Relaxed crystal structures

MgNiZrO4 (P4/nmm), relaxed in r2SCAN+U:
{"group": "P4/nmm", "origin": 2, "cell": {"a": 4.163, "c": 8.665}, "sites": [["Mg", "2c", 0.25, 0.25, 0.2349], ["Ni", "2a", 0.75, 0.25, 0], ["Zr", "2c", 0.25, 0.25, 0.6747], ["O", "2c", 0.25, 0.25, 0.4631], ["O", "2c", 0.25, 0.25, 1.0008], ["O", "4f", 0.75, 0.25, 0.2442]]}

MgNiZrO4 (P4122), relaxed in r2SCAN+U:
{"group": "P4_122", "cell": {"a": 6.138, "c": 8.676}, "sites": [["Ni", "4a", 0, 0.2354, 0], ["Zr", "4b", 0.5, 0.2233, 0], ["Mg", "4c", 0.2523, 0.2523, 0.375], ["O", "8d", -0.0069, 0.2487, 0.2407], ["O", "8d", 0.5201, 0.2543, 0.2413]]}

MgNiZrO4 (P2/c), relaxed in r2SCAN+U:
{"group": "P2/c", "cell": {"a": 5.311, "b": 5.965, "c": 5.217, "beta": 108.05}, "sites": [["Zr", "2e", 0, 0.1786, 0.25], ["Ni", "2f", 0.5, 0.3855, 0.25], ["Mg", "2f", 0.5, 0.8638, 0.25], ["O", "4g", 0.2807, 0.3706, 0.5001], ["O", "4g", 0.249, 0.9006, 0.5178]]}

MgNiZrO4 (P2/c), relaxed in r2SCAN+U:
{"group": "P2/c", "cell": {"a": 24.565, "b": 5.899, "c": 5.21, "beta": 90.08}, "sites": [["Zr", "2e", 0, 0.1801, 0.25], ["Zr", "4g", 0.1002, 0.6799, 0.2507], ["Zr", "4g", 0.1994, 0.1813, 0.2534], ["Mg", "4g", 0.3039, 0.3806, 0.0727], ["Mg", "4g", 0.3038, 0.8726, 0.0905], ["Ni", "4g", 0.4017, 0.3739, 0.4165], ["Ni", "4g", 0.4017, 0.8759, 0.414], ["Ni", "2f", 0.5, 0.375, 0.75], ["Mg", "2f", 0.5, 0.8729, 0.75], ["O", "4g", 0.055, 0.3925, 0.4211], ["O", "4g", 0.0454, 0.8932, 0.4223], ["O", "4g", 0.1458, 0.3965, 0.0763], ["O", "4g", 0.1557, 0.8924, 0.0853], ["O", "4g", 0.2592, 0.3672, 0.3993], ["O", "4g", 0.252, 0.893, 0.4408], ["O", "4g", 0.352, 0.373, 0.7491], ["O", "4g", 0.3525, 0.8763, 0.7472], ["O", "4g", 0.4508, 0.3759, 0.0833], ["O", "4g", 0.4513, 0.8753, 0.082]]}

MgNiZrO4 (Pmma), relaxed in r2SCAN+U:
{"group": "Pmma", "cell": {"a": 4.129, "b": 4.096, "c": 47.479}, "sites": [["Zr", "2e", 0.25, 0, 0.0272], ["Zr", "2f", 0.25, 0.5, 0.0822], ["Zr", "2f", 0.25, 0.5, 0.8633], ["Zr", "2e", 0.25, 0, 0.8084], ["Zr", "2e", 0.25, 0, 0.2449], ["O", "2e", 0.25, 0, 0.9825], ["O", "2e", 0.25, 0, 0.0722], ["O", "2f", 0.25, 0.5, 0.0372], ["O", "2f", 0.25, 0.5, 0.1269], ["O", "2f", 0.25, 0.5, 0.9081], ["O", "2f", 0.25, 0.5, 0.8185], ["O", "2e", 0.25, 0, 0.8533], ["O", "2e", 0.25, 0, 0.7633], ["O", "2e", 0.25, 0, 0.2008], ["O", "2f", 0.25, 0.5, 0.253], ["Mg", "2f", 0.25, 0.5, 0.2959], ["Mg", "2e", 0.25, 0, 0.6999], ["O", "2e", 0.25, 0, 0.2935], ["O", "2f", 0.25, 0.5, 0.6995], ["Ni", "2e", 0.25, 0, 0.3431], ["Ni", "2f", 0.25, 0.5, 0.6568], ["O", "2f", 0.25, 0.5, 0.3428], ["O", "2e", 0.25, 0, 0.6567], ["Mg", "2f", 0.25, 0.5, 0.3875], ["Ni", "2e", 0.25, 0, 0.6121], ["O", "2e", 0.25, 0, 0.3874], ["O", "2f", 0.25, 0.5, 0.6116], ["Ni", "2e", 0.25, 0, 0.4327], ["Mg", "2f", 0.25, 0.5, 0.5672], ["O", "2f", 0.25, 0.5, 0.4327], ["O", "2e", 0.25, 0, 0.5672], ["Mg", "2f", 0.25, 0.5, 0.4776], ["Ni", "2e", 0.25, 0, 0.5224], ["O", "2e", 0.25, 0, 0.4775], ["O", "2f", 0.25, 0.5, 0.5224]]}

MgNiZrO4 (P1), relaxed in r2SCAN+U:
{"group": "P1", "cell": {"a": 5.262, "b": 5.259, "c": 9.802, "alpha": 95.27, "beta": 79.59, "gamma": 119.84}, "sites": [["Zr", "1a", 0.09, 0, 0.73], ["Zr", "1a", 0.3421, 0.6661, 0.9608], ["Zr", "1a", 0.5875, 0.3337, 0.2237], ["Mg", "1a", 0.9812, 0.0011, 0.0427], ["Mg", "1a", 0.2413, 0.6711, 0.2604], ["Mg", "1a", 0.7427, 0.3351, 0.7628], ["Ni", "1a", 0.5189, 0.0018, 0.4891], ["Ni", "1a", 0.8172, 0.6684, 0.4927], ["Ni", "1a", 0.1609, 0.3372, 0.4904], ["O", "1a", 0.3509, 0.0049, 0.871], ["O", "1a", 0.035, 0.3073, 0.8707], ["O", "1a", 0.7338, 0.6916, 0.8714], ["O", "1a", 0.9816, 0.6588, 0.1188], ["O", "1a", 0.2996, 0.3706, 0.1189], ["O", "1a", 0.5874, 0.9763, 0.1188], ["O", "1a", 0.8089, 0.025, 0.6137], ["O", "1a", 0.0956, 0.6566, 0.6148], ["O", "1a", 0.4677, 0.3166, 0.6169], ["O", "1a", 0.2379, 0.0137, 0.3729], ["O", "1a", 0.8654, 0.3572, 0.3702], ["O", "1a", 0.5191, 0.644, 0.3727]]}

MgNiZrO4 (Pnma), relaxed in r2SCAN+U:
{"group": "Pnma", "cell": {"a": 9.163, "b": 2.993, "c": 10.38}, "sites": [["Zr", "4c", 0.75, 0.25, 0.6591], ["Mg", "4c", 0.4125, 0.25, 0.105], ["Ni", "4c", 0.4412, 0.25, 0.618], ["O", "4c", 0.2033, 0.25, 0.1935], ["O", "4c", 0.1288, 0.25, 0.4538], ["O", "4c", 0.5542, 0.25, 0.7772], ["O", "4c", 0.398, 0.25, 0.4277]]}

MgNiZrO4 (P4122), relaxed in r2SCAN+U:
{"group": "P4_122", "cell": {"a": 5.962, "c": 9.199}, "sites": [["Ni", "4a", 0, 0.2489, 0], ["Zr", "4b", 0.5, 0.2417, 0], ["Mg", "4a", 0, 0.7537, 0], ["O", "8d", -0.0105, 0.2378, 0.2604], ["O", "8d", 0.5119, 0.2385, 0.2258]]}

Mg2ZrO4 (P4122), relaxed in r2SCAN+U:
{"group": "P4_122", "cell": {"a": 6, "c": 9.282}, "sites": [["Mg", "4a", 0, 0.2496, 0], ["Zr", "4b", 0.5, 0.2436, 0], ["Mg", "4a", 0, 0.7542, 0], ["O", "8d", -0.0178, 0.2366, 0.2641], ["O", "8d", 0.5167, 0.2349, 0.2232]]}

MgNiZrO4 (P2), relaxed in r2SCAN+U:
{"group": "P2", "cell": {"a": 24.634, "b": 5.892, "c": 5.194, "beta": 89.99}, "sites": [["Zr", "1a", 0, 0.181, 0], ["Zr", "1b", 0, 0.8182, 0.5], ["Zr", "2e", 0.1002, 0.681, -0.0004], ["Zr", "2e", 0.1002, 0.3182, 0.4999], ["Zr", "2e", 0.1999, 0.1833, 0.0013], ["Zr", "2e", 0.1991, 0.817, 0.5016], ["Ni", "2e", 0.3026, 0.3773, 0.8234], ["Ni", "2e", 0.302, 0.8705, 0.8412], ["Mg", "2e", 0.3042, 0.6192, 0.3218], ["Mg", "2e", 0.3039, 0.1266, 0.3424], ["Ni", "2e", 0.4016, 0.3726, 0.165], ["Ni", "2e", 0.4017, 0.8748, 0.1662], ["Mg", "2e", 0.4016, 0.6247, 0.6656], ["Mg", "2e", 0.4017, 0.1226, 0.6678], ["Ni", "1d", 0.5, 0.3738, 0.5], ["Ni", "1d", 0.5, 0.8735, 0.5], ["Mg", "1c", 0.5, 0.6236, 0], ["Mg", "1c", 0.5, 0.1237, 0], ["O", "2e", 0.055, 0.3929, 0.1712], ["O", "2e", 0.055, 0.6063, 0.6711], ["O", "2e", 0.0453, 0.8935, 0.1723], ["O", "2e", 0.0454, 0.1056, 0.6722], ["O", "2e", 0.1458, 0.3967, 0.8251], ["O", "2e", 0.1456, 0.6028, 0.3251], ["O", "2e", 0.1556, 0.8936, 0.8337], ["O", "2e", 0.1556, 0.1068, 0.3325], ["O", "2e", 0.2589, 0.3687, 0.1546], ["O", "2e", 0.2581, 0.6275, 0.6505], ["O", "2e", 0.2514, 0.893, 0.1904], ["O", "2e", 0.2512, 0.1065, 0.6849], ["O", "2e", 0.3527, 0.3726, 0.4997], ["O", "2e", 0.3525, 0.625, -0.0019], ["O", "2e", 0.3524, 0.8744, 0.4993], ["O", "2e", 0.3522, 0.1225, -0.0008], ["O", "2e", 0.4507, 0.3738, 0.8334], ["O", "2e", 0.4507, 0.6232, 0.3329], ["O", "2e", 0.451, 0.8735, 0.8329], ["O", "2e", 0.4509, 0.1241, 0.3332]]}

MgNiZrO4 (P21/c), relaxed in r2SCAN+U:
{"group": "P2_1/c", "cell": {"a": 20.013, "b": 5.885, "c": 5.229, "beta": 97.1}, "sites": [["Mg", "4e", 0.061, 0.1243, 0.1107], ["Mg", "4e", 0.1825, 0.6192, 0.849], ["Ni", "4e", 0.0608, 0.626, 0.1127], ["Ni", "4e", 0.1831, 0.1273, 0.826], ["Zr", "4e", 0.3105, 0.569, 0.5603], ["Zr", "4e", 0.4331, 0.0745, 0.617], ["O", "4e", 0.0004, 0.125, 0.7512], ["O", "4e", 0.1216, 0.1251, 0.4726], ["O", "4e", 0.122, 0.6262, 0.4753], ["O", "4e", 0.2382, 0.1217, 0.1809], ["O", "4e", 0.2462, 0.647, 0.2177], ["O", "4e", 0.3653, 0.6439, 0.9136], ["O", "4e", 0.3774, 0.1447, 0.9175], ["O", "4e", 0.4899, 0.1516, 0.3142]]}
